Relaxed surfaces of AuCoIr4Os4 (P-3m1)

Miller indices refer to the conventional cell with roughly a = 2.7 Å, c = 44.0 Å. A slab's termination, or an adsorbate's site, needn't be the most stable one. Unless it was free, the lattice is the bulk crystal's, which may come from another functional.

A (0001) slab (2 Au, 2 Co, 8 Ir and 8 Os atoms), relaxed in r2SCAN:
20
Lattice="2.7292 0 0 -1.3646 2.3635 0 0 0 55.7648" pbc="T T F"
Au 0 1.576 7.197
Co 0 0 9.448
Ir 1.365 0.788 11.453
Ir 0 1.576 13.701
Ir 0 0 15.9
Ir 1.365 0.788 18.152
Os 0 1.576 20.335
Os 1.365 0.788 22.474
Os 0 1.576 24.638
Os 1.365 0.788 26.802
Os 0 1.576 28.962
Os 1.365 0.788 31.127
Os 0 1.576 33.291
Os 1.365 0.788 35.43
Ir 0 1.576 37.613
Ir 0 0 39.864
Ir 1.365 0.788 42.064
Ir 0 1.576 44.311
Co 0 0 46.317
Au 1.365 0.788 48.568

A (10-12) slab (10 Au, 10 Co, 40 Ir and 40 Os atoms), relaxed in r2SCAN with the first 44 atoms held:
100
Lattice="2.7292 0 0 0 44.2826 0 0 0 27.9792" pbc="T T F"
Ir 0 8.962 11.535
Os 1.365 15.584 11.454
Ir 1.365 33.05 11.744
Os 0 26.428 11.826
Os 1.365 19.89 11.916
Au 0 41.79 11.89
Ir 1.365 6.69 12.084
Ir 0 30.724 12.287
Os 1.365 24.192 12.378
Co 1.365 39.475 12.434
Ir 0 4.371 12.627
Os 1.365 13.291 12.792
Os 1.365 28.469 12.837
Ir 0 37.388 13.002
Co 1.365 2.285 13.195
Ir 0 11.035 13.342
Os 1.365 17.568 13.251
Ir 1.365 35.069 13.546
Os 1.365 21.869 13.713
Au 0 44.252 13.739
Os 0 15.332 13.804
Ir 1.365 8.71 13.885
Ir 0 32.798 14.094
Os 1.365 26.176 14.176
Au 1.365 41.538 14.24
Os 0 19.638 14.266
Ir 0 6.438 14.434
Ir 1.365 30.472 14.637
Os 0 23.939 14.728
Co 0 39.223 14.784
Ir 1.365 4.119 14.977
Os 0 13.039 15.142
Os 0 28.216 15.187
Ir 1.365 37.136 15.352
Co 0 2.032 15.545
Os 0 17.316 15.601
Ir 1.365 10.783 15.692
Ir 0 34.817 15.896
Os 0 21.617 16.063
Au 1.365 44 16.089
Ir 0 8.457 16.235
Os 1.365 15.079 16.154
Ir 1.365 32.545 16.444
Os 0 25.923 16.526
Au 0 41.677 6.963
Co 1.365 39.788 8.142
Os 1.365 13.74 8.213
Ir 0 37.721 8.454
Ir 0 11.494 8.729
Os 1.365 18.051 8.679
Ir 1.365 35.482 8.936
Os 0 15.808 9.076
Os 1.365 22.363 9.129
Ir 1.365 9.192 9.251
Au 1.365 42.168 9.434
Ir 0 33.259 9.462
Os 0 20.147 9.556
Os 1.365 26.676 9.596
Ir 0 6.931 9.795
Os 0 24.444 10.024
Ir 1.365 30.979 10.024
Co 0 39.694 10.183
Ir 1.365 4.676 10.367
Os 0 13.539 10.429
Os 0 28.73 10.478
Ir 1.365 37.61 10.717
Os 0 17.821 10.892
Co 0 2.482 11.042
Ir 1.365 11.28 11.019
Au 1.365 0.217 11.101
Ir 0 35.305 11.225
Os 0 22.114 11.36
Os 1.365 19.394 16.619
Ir 1.365 6.202 16.755
Co 1.365 39.025 16.937
Au 0 41.29 16.878
Ir 0 30.227 16.96
Os 1.365 23.687 17.087
Ir 0 3.897 17.262
Os 1.365 12.777 17.501
Os 1.365 27.968 17.55
Ir 0 36.831 17.612
Co 1.365 1.814 17.796
Ir 0 10.529 17.955
Os 1.365 17.064 17.955
Ir 1.365 34.576 18.184
Os 0 14.832 18.384
Os 1.365 21.361 18.423
Ir 1.365 8.248 18.517
Au 0 43.622 18.545
Ir 0 32.316 18.728
Os 0 19.145 18.85
Os 1.365 25.7 18.903
Ir 0 6.026 19.044
Ir 1.365 30.014 19.25
Os 0 23.456 19.301
Ir 1.365 3.787 19.525
Co 0 1.719 19.837
Os 0 27.768 19.766
Au 1.365 44.113 21.017

A (10-11) slab (10 Au, 10 Co, 40 Ir and 40 Os atoms), relaxed in r2SCAN:
100
Lattice="2.7292 0 0 1.3646 44.093 0 0 0 30.2561" pbc="T T F"
Au 2.718 41.898 6.981
Co 1.355 40.056 8.241
Ir 2.727 38.043 8.728
Ir 1.362 35.845 9.315
Au 1.346 42.408 9.45
Os 1.365 14.095 9.759
Ir 2.726 33.653 9.948
Os 1.365 18.411 9.977
Os 1.364 22.734 10.164
Ir 2.73 11.894 10.402
Os 1.364 27.074 10.372
Co 2.71 40.126 10.357
Os 2.73 16.201 10.504
Ir 1.363 31.404 10.599
Os 2.729 20.551 10.725
Os 2.728 24.865 10.927
Ir 1.368 9.635 11.046
Ir 1.361 38.09 10.996
Os 2.727 29.178 11.144
Ir 2.728 35.79 11.598
Ir 2.727 7.42 11.704
Au 2.706 42.417 11.897
Os 2.73 14.016 11.991
Os 2.73 18.307 12.206
Ir 1.362 33.538 12.236
Ir 1.358 5.215 12.37
Os 2.729 22.618 12.411
Os 2.728 26.953 12.607
Co 1.361 40.084 12.642
Ir 1.367 11.81 12.705
Os 1.366 16.103 12.879
Ir 2.726 31.248 12.879
Co 2.816 3.061 13.108
Os 1.365 20.433 13.082
Au 1.453 0.804 13.275
Ir 2.732 9.54 13.347
Os 1.364 24.751 13.277
Ir 2.727 37.963 13.282
Os 1.363 29.037 13.498
Ir 1.363 35.664 13.917
Ir 1.367 7.296 14.007
Os 1.366 13.91 14.381
Au 1.324 42.21 14.383
Os 1.365 18.196 14.583
Ir 2.728 33.443 14.581
Ir 2.731 4.999 14.651
Os 1.364 22.511 14.783
Ir 2.732 11.691 15.044
Os 1.363 26.828 14.99
Co 2.703 39.915 14.977
Ir 1.362 31.135 15.212
Co 1.39 2.912 15.28
Os 2.73 15.999 15.265
Os 2.73 20.315 15.472
Ir 1.363 37.828 15.605
Ir 1.366 9.383 15.675
Os 2.728 24.63 15.673
Au 0.041 0.616 15.874
Os 2.728 28.917 15.875
Ir 2.727 35.53 16.249
Ir 2.73 7.163 16.339
Os 2.73 13.79 16.758
Ir 1.362 33.286 16.909
Ir 1.366 4.864 16.975
Os 2.73 18.076 16.978
Au 2.641 42.022 16.982
Co 1.278 39.766 17.149
Os 2.729 22.393 17.173
Ir 1.367 11.579 17.376
Os 2.728 26.724 17.377
Co 2.733 2.742 17.615
Os 1.366 15.873 17.648
Ir 2.727 31.016 17.552
Os 1.365 20.209 17.844
Ir 2.736 37.612 17.886
Ir 2.732 9.289 18.02
Os 1.364 24.519 18.049
Os 1.363 28.81 18.265
Au 1.388 0.409 18.36
Ir 1.367 35.406 18.552
Ir 1.366 7.037 18.658
Os 1.367 13.648 19.112
Ir 2.725 33.191 19.21
Ir 2.733 4.736 19.261
Os 1.365 17.962 19.328
Os 1.364 22.275 19.53
Ir 2.731 11.423 19.656
Os 1.363 26.625 19.751
Co 1.384 2.7 19.9
Os 2.73 15.753 19.883
Ir 1.363 30.932 19.854
Os 2.729 20.092 20.091
Ir 1.368 9.174 20.308
Os 2.729 24.415 20.278
Os 2.729 28.731 20.497
Au 0.019 0.419 20.807
Ir 2.732 6.982 20.941
Ir 1.367 4.784 21.528
Co 2.738 2.771 22.016
Au 1.376 0.928 23.276

A (10-16) slab (10 Au, 10 Co, 40 Ir and 40 Os atoms), relaxed in r2SCAN with the first 56 atoms held:
100
Lattice="2.7292 0 0 0 46.257 0 0 0 28.7567" pbc="T T F"
Os 1.365 12.08 11.689
Ir 1.365 7.372 11.829
Ir 0 9.759 11.77
Ir 0 5.036 11.904
Ir 1.365 2.655 11.965
Co 0 0.496 12.097
Os 0 21.016 12.085
Au 0 41.617 12.098
Os 1.365 18.719 12.173
Co 1.365 39.239 12.16
Au 1.365 44.376 12.159
Ir 0 37.08 12.293
Ir 0 32.364 12.429
Ir 1.365 34.699 12.353
Ir 1.365 29.977 12.488
Os 0 27.656 12.568
Os 1.365 16.174 13.008
Os 0 13.872 13.094
Os 0 25.139 13.413
Os 1.365 22.837 13.499
Os 0 11.355 13.939
Ir 1.365 9.034 14.019
Ir 0 6.647 14.078
Ir 0 1.931 14.215
Ir 1.365 4.312 14.154
Os 1.365 20.292 14.334
Au 1.365 40.892 14.348
Co 1.365 46.029 14.347
Os 0 17.995 14.422
Co 0 38.515 14.41
Au 0 43.651 14.409
Ir 1.365 36.356 14.542
Ir 0 33.975 14.603
Ir 0 29.252 14.737
Ir 1.365 31.639 14.678
Os 1.365 26.931 14.818
Os 1.365 13.147 15.344
Os 0 15.449 15.258
Os 0 22.112 15.749
Os 1.365 24.414 15.662
Os 1.365 10.63 16.189
Ir 1.365 5.923 16.328
Ir 0 8.31 16.269
Ir 0 3.587 16.403
Ir 1.365 1.206 16.464
Os 0 19.567 16.584
Au 0 40.168 16.598
Co 0 45.304 16.597
Os 1.365 17.27 16.672
Co 1.365 37.79 16.66
Au 1.365 42.927 16.659
Ir 0 35.631 16.792
Ir 0 30.915 16.928
Ir 1.365 33.25 16.853
Ir 1.365 28.527 16.987
Os 0 26.207 17.067
Ir 0 11.16 7.342
Os 1.365 13.46 7.287
Ir 1.365 8.806 7.405
Ir 0 6.501 7.49
Au 1.365 46.056 7.467
Ir 1.365 4.199 7.586
Co 0 1.997 7.717
Os 0 15.31 8.552
Os 1.365 17.586 8.628
Os 0 12.808 9.416
Ir 1.365 10.484 9.545
Ir 0 8.119 9.608
Ir 0 3.406 9.75
Ir 1.365 5.785 9.692
Co 1.365 1.262 9.808
Au 0 45.175 9.834
Os 0 19.455 9.918
Os 1.365 21.709 9.947
Os 0 16.904 10.747
Os 1.365 14.596 10.815
Os 0 23.564 11.245
Os 1.365 25.836 11.279
Os 0 12.451 17.478
Os 1.365 14.723 17.512
Os 0 23.69 17.941
Os 1.365 21.382 18.01
Os 0 16.577 18.809
Os 1.365 18.831 18.839
Co 0 37.024 18.949
Au 1.365 39.368 18.922
Ir 1.365 34.881 19.007
Ir 1.365 30.167 19.149
Ir 0 32.502 19.065
Ir 0 27.803 19.211
Os 1.365 25.479 19.341
Os 0 20.7 20.129
Os 1.365 22.977 20.205
Co 1.365 36.29 21.04
Ir 0 34.088 21.171
Ir 1.365 31.786 21.267
Au 0 38.488 21.29
Ir 1.365 27.127 21.415
Ir 0 29.48 21.352
Os 0 24.827 21.47
